Relaxed surfaces of CuTaO3 (R-3c)

Miller indices refer to the conventional cell with roughly a = 5.2 Å, c = 13.8 Å. A slab's termination, or an adsorbate's site, needn't be the most stable one. Unless it was free, the lattice is the bulk crystal's, which may come from another functional.

A (10-10) slab with H added as an adsorbate (10 Cu, 1 H, 30 O and 10 Ta atoms, net moment 1 μB), relaxed in r2SCAN with the first 18 atoms held:
51
Lattice="5.193 0 0 0 14.1316 0 0 0 21.3568" pbc="T T F"
O 2.157 3.458 5.36
O 3.023 10.523 5.361
Cu 3.435 4.815 5.696
Cu 1.745 11.88 5.697
Cu 0.813 4.687 5.776
Cu 4.368 11.752 5.776
O 4.731 5.943 6.308
O 0.449 13.009 6.309
O 4.162 1.158 6.537
O 1.019 8.223 6.536
Ta 2.754 2.295 6.775
Ta 2.426 9.36 6.776
O 1.477 1.264 7.641
O 3.704 8.33 7.642
Ta 0.045 6.946 7.916
Ta 5.135 14.012 7.916
O 3.291 3.558 7.995
O 1.889 10.624 7.996
O 1.51 5.805 8.33
O 3.752 12.751 8.253
O 4.079 5.978 9.061
O 1.193 13.145 9.073
Cu 2.601 1.135 9.446
O 4.565 1.157 9.455
Ta 2.668 4.725 9.488
O 0.611 8.199 9.532
Ta 2.483 11.819 9.455
Cu 2.472 8.59 9.61
O 1.255 3.371 9.875
O 3.713 10.113 9.953
O 1.236 10.836 10.621
O 3.813 3.628 10.705
Ta 0.033 2.385 10.945
Ta 5.144 9.464 10.916
O 3.444 12.749 10.89
O 2.166 5.941 11.015
O 1.533 0.899 11.23
O 4.252 7.854 11.851
Ta 2.865 14.044 12.076
O 4.217 1.107 12.306
Ta 2.817 6.886 12.453
O 0.703 3.189 12.62
O 5.104 10.207 12.824
Cu 2.026 4.263 13.249
Cu 4.642 4.378 13.225
O 1.566 8.054 13.18
Cu 3.784 11.447 13.244
Cu 1.166 11.545 13.18
H 0.924 8.777 13.352
O 2.477 12.819 13.514
O 3.318 5.559 13.712

A (10-10) slab with H added as an adsorbate (10 Cu, 1 H, 30 O and 10 Ta atoms, net moment 1 μB), relaxed in r2SCAN with the first 18 atoms held:
51
Lattice="5.193 0 0 0 14.1316 0 0 0 21.3568" pbc="T T F"
O 2.157 3.458 5.36
O 3.023 10.523 5.361
Cu 3.435 4.815 5.696
Cu 1.745 11.88 5.697
Cu 0.813 4.687 5.776
Cu 4.368 11.752 5.776
O 4.731 5.943 6.308
O 0.449 13.009 6.309
O 4.162 1.158 6.537
O 1.019 8.223 6.536
Ta 2.754 2.295 6.775
Ta 2.426 9.36 6.776
O 1.477 1.264 7.641
O 3.704 8.33 7.642
Ta 0.045 6.946 7.916
Ta 5.135 14.012 7.916
O 3.291 3.558 7.995
O 1.889 10.624 7.996
O 3.653 12.851 8.221
O 1.379 5.631 8.267
O 3.932 6.071 9.039
O 1.089 13.081 9.158
Cu 2.607 8.145 9.438
O 0.651 8.216 9.443
Ta 2.601 11.75 9.445
O 4.546 1.148 9.465
Cu 2.7 1.629 9.533
Ta 2.612 4.717 9.451
O 4.042 10.485 9.864
O 1.397 3.058 9.993
O 3.929 3.847 10.668
O 1.502 10.677 10.679
H 0.734 14.033 10.686
O 1.823 5.753 10.916
O 3.237 12.957 10.91
Ta 5.077 2.439 11.029
Ta 0.064 9.478 10.958
O 3.718 8.078 11.227
O 0.971 0.487 11.454
Ta 2.445 7.034 12.091
Ta 2.648 14.03 12.249
O 3.742 1.356 12.302
O 1.051 8.187 12.333
O 4.795 10.433 12.626
O 0.509 3.243 12.7
Cu 1.794 4.449 13.207
Cu 4.405 4.555 13.151
Cu 0.911 11.613 13.221
Cu 3.526 11.556 13.257
O 3.061 5.832 13.469
O 2.248 12.839 13.709

A (10-10) slab with H added as an adsorbate (10 Cu, 1 H, 30 O and 10 Ta atoms, net moment 1 μB), relaxed in r2SCAN with the first 18 atoms held:
51
Lattice="5.193 0 0 0 14.1316 0 0 0 21.3568" pbc="T T F"
O 2.157 3.458 5.36
O 3.023 10.523 5.361
Cu 3.435 4.815 5.696
Cu 1.745 11.88 5.697
Cu 0.813 4.687 5.776
Cu 4.368 11.752 5.776
O 4.731 5.943 6.308
O 0.449 13.009 6.309
O 4.162 1.158 6.537
O 1.019 8.223 6.536
Ta 2.754 2.295 6.775
Ta 2.426 9.36 6.776
O 1.477 1.264 7.641
O 3.704 8.33 7.642
Ta 0.045 6.946 7.916
Ta 5.135 14.012 7.916
O 3.291 3.558 7.995
O 1.889 10.624 7.996
O 3.619 12.895 8.135
O 1.485 5.788 8.331
O 4.025 6.026 9.076
O 1.107 13.038 9.071
O 4.543 1.135 9.427
Cu 2.579 1.188 9.396
Cu 2.581 8.12 9.429
O 0.631 8.274 9.379
Ta 2.605 11.802 9.395
Ta 2.622 4.706 9.521
O 4.136 10.582 9.68
O 1.201 3.368 9.822
O 3.762 3.577 10.663
O 1.606 10.703 10.671
Ta 0.07 9.611 10.845
O 3.334 12.911 10.848
Ta 5.185 2.374 10.913
O 2.119 5.672 11.134
O 3.688 8.299 11.134
O 1.486 0.965 11.177
Ta 2.471 7.302 12.078
Ta 2.77 14.129 12.094
O 0.96 8.271 12.213
O 4.16 1.151 12.315
O 4.759 10.57 12.487
O 0.572 3.233 12.586
Cu 1.867 4.386 13.093
Cu 4.48 4.452 13.061
Cu 0.836 11.791 13.072
Cu 3.452 11.643 13.157
O 3.16 5.744 13.498
O 2.184 12.989 13.537
H 3.269 6.07 14.399

A (10-10) slab with H added as an adsorbate (10 Cu, 1 H, 30 O and 10 Ta atoms, net moment 1 μB), relaxed in r2SCAN with the first 18 atoms held:
51
Lattice="5.193 0 0 0 14.1316 0 0 0 21.3568" pbc="T T F"
O 2.157 3.458 5.36
O 3.023 10.523 5.361
Cu 3.435 4.815 5.696
Cu 1.745 11.88 5.697
Cu 0.813 4.687 5.776
Cu 4.368 11.752 5.776
O 4.731 5.943 6.308
O 0.449 13.009 6.309
O 4.162 1.158 6.537
O 1.019 8.223 6.536
Ta 2.754 2.295 6.775
Ta 2.426 9.36 6.776
O 1.477 1.264 7.641
O 3.704 8.33 7.642
Ta 0.045 6.946 7.916
Ta 5.135 14.012 7.916
O 3.291 3.558 7.995
O 1.889 10.624 7.996
O 1.578 5.855 8.193
O 3.776 12.748 8.32
O 1.227 13.143 9.048
O 4.13 5.984 9.097
Cu 2.61 1.099 9.385
O 4.554 1.199 9.442
Ta 2.618 4.756 9.426
O 0.674 8.26 9.438
Cu 2.576 8.695 9.549
Ta 2.541 11.777 9.502
O 1.113 3.536 9.799
O 3.826 10.206 10.009
O 3.648 3.642 10.678
O 1.245 10.936 10.781
Ta 5.149 2.515 10.909
O 2.039 6.002 10.863
Ta 0.151 9.393 10.911
O 3.357 12.851 10.954
O 1.52 1.143 11.168
O 4.04 8.032 11.701
Ta 2.797 0.112 12.034
Ta 2.543 7.122 12.225
O 4.213 1.214 12.304
O 1.275 8.452 12.422
O 0.428 3.484 12.562
O 4.779 10.514 12.928
Cu 1.706 4.596 13.202
Cu 4.329 4.685 13.152
Cu 0.888 11.883 13.186
Cu 3.456 11.773 13.316
O 2.197 13.151 13.516
O 2.983 5.894 13.646
H 4.903 9.825 13.593

A (10-10) slab (10 Cu, 30 O and 10 Ta atoms), relaxed in r2SCAN with the first 18 atoms held:
50
Lattice="5.193 0 0 0 14.1316 0 0 0 21.3568" pbc="T T F"
O 2.157 3.458 5.36
O 3.023 10.523 5.361
Cu 3.435 4.815 5.696
Cu 1.745 11.88 5.697
Cu 0.813 4.687 5.776
Cu 4.368 11.752 5.776
O 4.731 5.943 6.308
O 0.449 13.009 6.309
O 4.162 1.158 6.537
O 1.019 8.223 6.536
Ta 2.754 2.295 6.775
Ta 2.426 9.36 6.776
O 1.477 1.264 7.641
O 3.704 8.33 7.642
Ta 0.045 6.946 7.916
Ta 5.135 14.012 7.916
O 3.291 3.558 7.995
O 1.889 10.624 7.996
O 1.528 5.793 8.178
O 3.652 12.859 8.178
O 4.058 5.991 9.072
O 1.122 13.056 9.072
Cu 2.576 1.178 9.43
O 4.536 1.181 9.424
Ta 2.588 4.714 9.425
O 0.645 8.247 9.423
Cu 2.604 8.247 9.433
Ta 2.593 11.78 9.426
O 1.121 3.437 9.779
O 4.06 10.503 9.78
O 3.65 3.636 10.674
O 1.53 10.701 10.674
Ta 5.131 2.48 10.933
O 1.887 5.87 10.856
Ta 0.051 9.546 10.935
O 3.291 12.937 10.858
O 1.47 1.094 11.211
O 3.71 8.159 11.211
Ta 2.75 0.066 12.079
Ta 2.43 7.13 12.076
O 4.157 1.205 12.313
O 1.023 8.27 12.313
O 0.45 3.48 12.541
O 4.73 10.546 12.542
Cu 4.367 4.735 13.075
Cu 0.812 11.802 13.076
Cu 1.746 4.608 13.154
Cu 3.434 11.675 13.155
O 3.024 5.965 13.49
O 2.156 13.031 13.493
